Relaxed point defects in Zr2MnMoGe2 (P-4m2)

Each is one defect in a periodic cell, named by the atoms that it adds and removes. Nearby atoms may have rearranged, and its site needn't be the most stable one. Unless it was free, the lattice is the bulk crystal's, which may come from another functional.

One Zr vacancy (Ge32Mn16Mo16Zr31, net moment 0.1 μB), relaxed in r2SCAN:
95
Lattice="7.6193 7.6193 0 7.6193 -7.6193 0 0 0 -14.3978" pbc="T T T"
Mo 1.897 -1.886 -14.39
Mo 5.722 -1.923 -14.39
Mo 9.516 -1.923 -14.39
Mo 13.342 -1.886 -14.39
Mn 3.825 -0.002 -14.394
Mn 7.619 -0.01 -14.393
Mn 11.414 -0.002 -14.394
Mn 3.825 3.812 -14.394
Mn 7.619 3.819 -14.393
Mn 11.414 3.812 -14.394
Ge 7.619 -5.714 -12.576
Ge 3.81 -1.905 -12.575
Ge 7.619 -1.92 -12.567
Ge 11.429 -1.905 -12.575
Ge 3.815 1.905 -12.559
Ge 7.619 1.905 -12.577
Ge 11.423 1.905 -12.559
Ge 7.619 5.73 -12.567
Zr 5.711 -3.806 -11.871
Zr 9.527 -3.806 -11.871
Zr 1.908 -0.003 -11.871
Zr 5.72 -0.003 -11.86
Zr 9.519 -0.003 -11.86
Zr 13.33 -0.003 -11.871
Zr 5.72 3.812 -11.86
Zr 9.519 3.812 -11.86
Zr 3.81 -1.905 -9.724
Zr 7.619 -1.883 -9.743
Zr 11.429 -1.905 -9.724
Zr 3.809 1.905 -9.725
Zr 7.619 1.905 -9.742
Zr 11.43 1.905 -9.725
Zr 7.619 5.693 -9.743
Ge 5.768 -3.849 -9.037
Ge 9.47 -3.849 -9.037
Ge 1.851 0.04 -9.037
Ge 5.715 -0.004 -9.025
Ge 9.523 -0.004 -9.025
Ge 13.387 0.04 -9.037
Ge 5.715 3.813 -9.025
Ge 9.523 3.813 -9.025
Mn 7.619 -7.602 -7.2
Mo 5.72 -5.714 -7.221
Mo 9.519 -5.714 -7.221
Mn 3.806 -3.796 -7.212
Mn 7.619 -3.826 -7.2
Mn 11.432 -3.796 -7.212
Mo 1.898 -1.89 -7.208
Mo 5.721 -1.919 -7.208
Mo 9.518 -1.919 -7.208
Mo 13.34 -1.89 -7.208
Mn 3.813 -0.014 -7.212
Mn 7.619 -0.006 -7.205
Mn 11.425 -0.014 -7.212
Mo 5.721 1.905 -7.207
Mo 9.517 1.905 -7.207
Mn 7.619 3.816 -7.205
Ge 7.619 -5.714 -5.396
Ge 3.81 -1.905 -5.386
Ge 7.619 -1.909 -5.375
Ge 11.429 -1.905 -5.386
Ge 3.815 1.905 -5.395
Ge 7.619 1.905 -5.379
Ge 11.423 1.905 -5.395
Ge 7.619 5.719 -5.375
Zr 5.711 -3.817 -4.668
Zr 9.528 -3.817 -4.668
Zr 1.908 0.007 -4.668
Zr 5.715 -0.004 -4.666
Zr 9.523 -0.004 -4.666
Zr 13.33 0.007 -4.668
Zr 5.715 3.814 -4.666
Zr 9.523 3.814 -4.666
Zr 7.619 -5.714 -2.561
Zr 3.81 -1.905 -2.546
Zr 7.619 -1.921 -2.538
Zr 11.429 -1.905 -2.546
Zr 3.824 1.905 -2.548
Zr 7.619 1.905 -2.545
Zr 11.415 1.905 -2.548
Zr 7.619 5.731 -2.538
Ge 5.706 -3.818 -1.828
Ge 9.532 -3.818 -1.828
Ge 1.913 0.009 -1.828
Ge 5.72 -0.009 -1.819
Ge 9.519 -0.009 -1.819
Ge 13.326 0.009 -1.828
Ge 5.72 3.819 -1.819
Ge 9.519 3.819 -1.819
Mn 7.619 -7.584 -0.022
Mn 7.619 -3.845 -0.022
Mo 1.932 1.905 -0.008
Mo 5.72 1.905 -0.002
Mo 9.518 1.905 -0.002
Mo 13.307 1.905 -0.008

One Mo vacancy (Ge32Mn16Mo15Zr32, net moment 0.2 μB), relaxed in r2SCAN:
95
Lattice="7.6193 7.6193 0 7.6193 -7.6193 0 0 0 -14.3978" pbc="T T T"
Mo 9.524 -1.88 -14.395
Mo 9.524 5.69 -14.395
Ge 7.639 -5.714 -12.624
Ge 3.813 -1.914 -12.573
Ge 7.616 -1.896 -12.573
Ge 11.432 -1.896 -12.573
Ge 3.79 1.905 -12.624
Ge 7.631 1.905 -12.569
Ge 11.418 1.905 -12.569
Ge 7.616 5.705 -12.573
Zr 5.723 -3.825 -11.858
Zr 9.524 -3.805 -11.874
Zr 1.905 -0.005 -11.874
Zr 5.705 0.016 -11.858
Zr 13.343 0.016 -11.858
Zr 5.705 3.794 -11.858
Zr 9.524 0 -11.849
Zr 9.524 3.81 -11.849
Zr 7.613 -5.714 -9.748
Zr 3.806 -1.898 -9.743
Zr 7.623 -1.912 -9.743
Zr 11.425 -1.912 -9.743
Zr 3.816 1.905 -9.748
Zr 7.618 1.905 -9.736
Zr 11.43 1.905 -9.736
Zr 7.623 5.721 -9.743
Ge 5.713 -3.808 -9.022
Ge 9.524 -3.814 -9.033
Ge 1.905 0.004 -9.033
Ge 5.715 -0.002 -9.022
Ge 9.524 -0.003 -9.015
Ge 13.333 -0.002 -9.022
Ge 5.715 3.812 -9.022
Ge 9.524 3.812 -9.015
Mo 5.721 -5.714 -7.199
Mn 3.812 -3.808 -7.199
Mn 7.622 -3.813 -7.199
Mo 1.905 -1.898 -7.199
Mo 5.714 -1.905 -7.199
Mo 9.524 -1.911 -7.199
Mn 0.003 0.003 -7.199
Mn 3.806 0.003 -7.199
Mn 7.617 -0.002 -7.199
Mn 11.431 -0.002 -7.199
Mo 1.905 1.905 -7.199
Mo 5.708 1.905 -7.199
Mo 9.524 1.905 -7.199
Mn 3.806 3.806 -7.199
Mn 7.617 3.812 -7.199
Mo 5.714 5.714 -7.199
Ge 7.624 -5.714 -5.365
Ge 3.812 -1.906 -5.376
Ge 7.617 -1.904 -5.376
Ge 11.431 -1.904 -5.376
Ge 3.805 1.905 -5.365
Ge 7.616 1.905 -5.383
Ge 11.432 1.905 -5.383
Ge 7.617 5.713 -5.376
Zr 5.721 -3.813 -4.655
Zr 5.708 0.004 -4.655
Zr 9.524 -0.002 -4.662
Zr 13.34 0.004 -4.655
Zr 5.708 3.806 -4.655
Zr 9.524 3.811 -4.662
Zr 9.524 -3.803 -4.65
Zr 1.905 -0.006 -4.65
Zr 7.614 -5.714 -2.524
Zr 3.794 -1.896 -2.54
Zr 7.635 -1.914 -2.54
Zr 11.413 -1.914 -2.54
Zr 3.815 1.905 -2.524
Zr 7.619 1.905 -2.549
Zr 11.429 1.905 -2.549
Zr 7.635 5.723 -2.54
Ge 5.705 -3.807 -1.825
Ge 9.524 -3.83 -1.774
Ge 1.905 0.02 -1.774
Ge 5.724 -0.003 -1.825
Ge 9.524 0.011 -1.828
Ge 13.325 -0.003 -1.825
Ge 5.724 3.813 -1.825
Ge 9.524 3.798 -1.828
Mn 3.812 -3.807 0
Mn 7.632 -3.822 0
Mo 5.714 -1.905 0
Mn 0.013 0.013 0
Mn 3.797 0.013 0
Mn 7.617 -0.003 0
Mn 11.431 -0.003 0
Mo 5.739 1.905 -0.003
Mo 9.524 1.905 0
Mo 13.309 1.905 -0.003
Mn 3.797 3.797 0
Mn 7.617 3.812 0
Mo 5.714 5.714 0

One Mn vacancy (Ge32Mn15Mo16Zr32, net moment 3.7 μB), relaxed in r2SCAN:
95
Lattice="7.6193 7.6193 0 7.6193 -7.6193 0 0 0 -14.3978" pbc="T T T"
Mn 7.619 -3.812 -14.363
Mn 7.619 3.812 -14.363
Ge 7.619 -5.708 -12.554
Ge 3.791 -1.909 -12.63
Ge 11.448 -1.909 -12.63
Ge 3.791 1.909 -12.63
Ge 11.448 1.909 -12.63
Ge 7.619 5.708 -12.554
Ge 7.619 -1.897 -12.548
Ge 7.619 1.897 -12.548
Zr 5.706 -3.799 -11.869
Zr 9.533 -3.799 -11.869
Zr 1.898 0 -11.873
Zr 5.698 0 -11.856
Zr 9.541 0 -11.856
Zr 13.341 0 -11.873
Zr 5.706 3.799 -11.869
Zr 9.533 3.799 -11.869
Zr 3.808 -1.906 -9.754
Zr 11.43 -1.906 -9.754
Zr 3.808 1.906 -9.754
Zr 11.43 1.906 -9.754
Zr 7.619 -5.715 -9.733
Zr 7.619 -1.901 -9.731
Zr 7.619 1.901 -9.731
Zr 7.619 5.715 -9.733
Ge 5.714 -3.81 -9.029
Ge 9.525 -3.81 -9.029
Ge 1.905 0 -9.02
Ge 5.71 0 -9.016
Ge 9.529 0 -9.016
Ge 13.334 0 -9.02
Ge 5.714 3.81 -9.029
Ge 9.525 3.81 -9.029
Mo 5.709 -5.709 -7.199
Mn 3.81 -3.81 -7.199
Mn 7.619 -3.811 -7.201
Mo 1.91 -1.91 -7.199
Mo 5.707 -1.912 -7.199
Mo 9.531 -1.912 -7.199
Mn 0 0 -7.199
Mn 3.809 0 -7.197
Mn 7.619 0 -7.199
Mn 11.43 0 -7.197
Mo 1.91 1.91 -7.199
Mo 5.707 1.912 -7.199
Mo 9.531 1.912 -7.199
Mn 3.81 3.81 -7.199
Mn 7.619 3.811 -7.201
Mo 5.709 5.709 -7.199
Ge 7.619 -5.714 -5.378
Ge 3.809 -1.905 -5.369
Ge 7.619 -1.909 -5.382
Ge 11.429 -1.905 -5.369
Ge 3.809 1.905 -5.369
Ge 7.619 1.909 -5.382
Ge 11.429 1.905 -5.369
Ge 7.619 5.714 -5.378
Zr 1.904 0 -4.665
Zr 5.719 0 -4.667
Zr 9.52 0 -4.667
Zr 13.334 0 -4.665
Zr 5.713 -3.811 -4.644
Zr 9.525 -3.811 -4.644
Zr 5.713 3.811 -4.644
Zr 9.525 3.811 -4.644
Zr 7.619 -5.721 -2.525
Zr 3.82 -1.914 -2.529
Zr 7.619 -1.921 -2.542
Zr 11.419 -1.914 -2.529
Zr 3.82 1.914 -2.529
Zr 7.619 1.921 -2.542
Zr 11.419 1.914 -2.529
Zr 7.619 5.721 -2.525
Ge 5.711 -3.828 -1.768
Ge 9.528 -3.828 -1.768
Ge 1.912 0 -1.844
Ge 5.722 0 -1.849
Ge 9.516 0 -1.849
Ge 13.327 0 -1.844
Ge 5.711 3.828 -1.768
Ge 9.528 3.828 -1.768
Mo 5.812 -5.812 0
Mn 3.81 -3.81 0
Mo 5.75 -1.869 0
Mo 9.488 -1.869 0
Mo 1.808 -1.808 0
Mn 3.808 0 -0.035
Mn 7.619 0 0
Mn 11.431 0 -0.035
Mo 1.808 1.808 0
Mo 5.75 1.869 0
Mo 9.488 1.869 0
Mn 3.81 3.81 0
Mo 5.812 5.812 0

One Ge vacancy (Ge31Mn16Mo16Zr32, net moment 0.8 μB), relaxed in r2SCAN:
95
Lattice="7.6193 7.6193 0 7.6193 -7.6193 0 0 0 -14.3978" pbc="T T T"
Mo 5.904 -5.714 -14.285
Mo 9.334 -5.714 -14.285
Ge 3.81 -1.905 -12.581
Ge 7.619 -1.918 -12.58
Ge 11.429 -1.905 -12.581
Ge 3.806 1.905 -12.592
Ge 7.619 1.905 -12.551
Ge 11.433 1.905 -12.592
Ge 7.619 5.728 -12.58
Zr 5.728 -3.832 -11.889
Zr 9.511 -3.832 -11.889
Zr 1.891 0.022 -11.889
Zr 5.707 0.002 -11.865
Zr 9.531 0.002 -11.865
Zr 13.347 0.022 -11.889
Zr 5.707 3.808 -11.865
Zr 9.531 3.808 -11.865
Zr 7.619 -5.714 -9.773
Zr 3.81 -1.905 -9.753
Zr 7.619 -1.918 -9.754
Zr 11.429 -1.905 -9.753
Zr 3.808 1.905 -9.752
Zr 11.43 1.905 -9.752
Zr 7.619 5.728 -9.754
Zr 7.619 1.905 -9.734
Ge 5.712 -3.818 -9.036
Ge 9.526 -3.818 -9.036
Ge 1.907 0.008 -9.036
Ge 5.715 -0.004 -9.025
Ge 9.524 -0.004 -9.025
Ge 13.332 0.008 -9.036
Ge 5.715 3.814 -9.025
Ge 9.524 3.814 -9.025
Mn 7.619 -7.612 -7.21
Mo 5.713 -5.714 -7.206
Mn 7.619 -3.817 -7.21
Mo 1.904 -1.893 -7.209
Mo 5.715 -1.917 -7.209
Mo 9.523 -1.917 -7.209
Mo 13.334 -1.893 -7.209
Mn 3.809 0.004 -7.204
Mn 7.619 -0.005 -7.203
Mn 11.429 0.004 -7.204
Mo 1.906 1.905 -7.206
Mo 5.716 1.905 -7.203
Mo 9.523 1.905 -7.203
Mn 3.809 3.806 -7.204
Mn 7.619 3.814 -7.203
Mn 11.429 3.806 -7.204
Ge 7.619 -5.714 -5.377
Ge 3.81 -1.905 -5.382
Ge 7.619 -1.908 -5.387
Ge 11.429 -1.905 -5.382
Ge 3.811 1.905 -5.377
Ge 7.619 1.905 -5.383
Ge 11.428 1.905 -5.377
Ge 7.619 5.718 -5.387
Zr 5.717 -3.813 -4.653
Zr 9.521 -3.813 -4.653
Zr 1.902 0.004 -4.653
Zr 5.714 -0.001 -4.66
Zr 9.525 -0.001 -4.66
Zr 13.336 0.004 -4.653
Zr 5.714 3.811 -4.66
Zr 9.525 3.811 -4.66
Zr 7.619 -1.903 -2.554
Zr 7.619 5.713 -2.554
Zr 7.619 -5.714 -2.533
Zr 3.81 -1.905 -2.534
Zr 11.429 -1.905 -2.534
Zr 3.799 1.905 -2.529
Zr 7.619 1.905 -2.548
Zr 11.439 1.905 -2.529
Ge 5.719 -3.812 -1.807
Ge 9.52 -3.812 -1.807
Ge 1.9 0.002 -1.807
Ge 5.713 0.005 -1.827
Ge 9.526 0.005 -1.827
Ge 13.338 0.002 -1.807
Ge 5.713 3.805 -1.827
Ge 9.526 3.805 -1.827
Mn 7.619 -3.786 -0.013
Mo 5.712 -1.89 -0.001
Mo 9.526 -1.89 -0.001
Mn 3.786 0.049 -0.009
Mn 7.619 -0.008 -0.001
Mn 11.453 0.049 -0.009
Mo 5.764 1.905 -0.002
Mo 9.475 1.905 -0.002
Mn 3.786 3.76 -0.009
Mn 7.619 3.817 -0.001
Mn 11.453 3.76 -0.009
Mo 5.712 5.7 -0.001
Mo 9.526 5.7 -0.001
Mn 7.619 7.596 -0.013
